Relaxed structures from a DFT study of the aqueous equilibrium [Ge(C2O4)(OH)3(H2O)]⁻ ⇌ [Ge(C2O4)(OH)4]²⁻ + H⁺; ligand, in any protonation state: oxalate

They can include metastable forms and fragments. Learned potentials proposed many of the starting structures.

A dissolved species (2 C, 1 Ge, 4 H and 8 O atoms, charge -2, singlet), relaxed in B3LYP-D4 in a continuum of water:
15
pbc="F F F"
Ge 0.405 -0.557 -0.126
O -1.471 0.147 -0.535
C -1.77 1.295 -0.049
O -2.849 1.874 -0.182
C -0.617 1.955 0.772
O 0.446 1.242 0.843
O -0.774 3.066 1.282
O -0.019 -2.163 -0.964
O 2.199 -0.822 0.293
O -0.233 -1.212 1.509
O 0.881 0.319 -1.711
H 1.847 0.339 -1.766
H -0.522 -2.127 1.376
H 0.222 -2.098 -1.899
H 2.256 -1.259 1.155

A dissolved species (2 C, 1 Ge, 4 H and 8 O atoms, charge -2, singlet), relaxed in B3LYP-D4 in a continuum of water:
15
pbc="F F F"
Ge 0.614 -0.258 0.063
O -0.864 0.82 0.99
C -1.983 0.866 0.369
O -2.997 1.455 0.749
C -1.995 0.083 -0.984
O -0.883 -0.493 -1.268
O -3.012 0.055 -1.677
O 1.78 -1.305 -0.937
O 1.012 1.298 -0.921
O 1.694 0.214 1.511
O -0.09 -1.787 0.887
H 2.242 -0.729 -1.564
H 1.638 1.819 -0.397
H 2.562 -0.202 1.399
H 0.282 -1.838 1.78

A dissolved species with 12 outer waters (2 C, 1 Ge, 28 H and 20 O atoms, charge -2, singlet), relaxed in B3LYP-D4 in a continuum of water:
51
pbc="F F F"
Ge 0.028 -0.498 0.587
O -1.863 0.091 0.072
C -2.168 1.29 0.364
O -3.22 1.858 0.033
C -1.088 2.047 1.191
O -0.036 1.363 1.42
O -1.293 3.206 1.564
O -0.298 -2.182 -0.112
O 1.815 -0.665 1.081
O -0.65 -1.036 2.25
O 0.473 0.306 -1.031
H 1.431 0.426 -1.17
H -0.857 -1.981 2.22
H 0.111 -2.296 -0.996
H 1.919 -1.247 1.866
O -2.618 0.35 3.485
H -2.178 1.128 3.857
H -1.891 -0.155 3.032
O -1.03 0.823 -3.183
H -0.525 0.655 -2.342
H -1.982 0.807 -2.939
O -4.167 4.426 0.536
H -3.774 3.535 0.396
H -5.044 4.37 0.129
O 3.317 0.758 -1.693
H 3.401 -0.213 -1.558
H 3.464 1.127 -0.794
O -3.779 0.845 -2.51
H -4.242 1.526 -3.021
H -3.724 1.209 -1.598
O 0.985 -2.751 -2.551
H 0.596 -2.246 -3.313
H 0.896 -3.687 -2.785
O -0.11 -1.295 -4.57
H -0.852 -1.765 -4.978
H -0.52 -0.516 -4.1
O 2.187 -2.602 3.093
H 3.118 -2.872 3.074
H 1.723 -3.245 2.499
O 0.797 4.39 2.964
H 0.051 3.973 2.472
H 0.457 5.256 3.234
O 3.157 -1.95 -0.959
H 2.681 -1.558 -0.186
H 2.438 -2.257 -1.552
O 0.759 -4.165 1.355
H 0.369 -3.443 0.783
H 1.335 -4.671 0.764
O 3.383 1.514 1.013
H 4.21 1.305 1.472
H 2.807 0.71 1.134
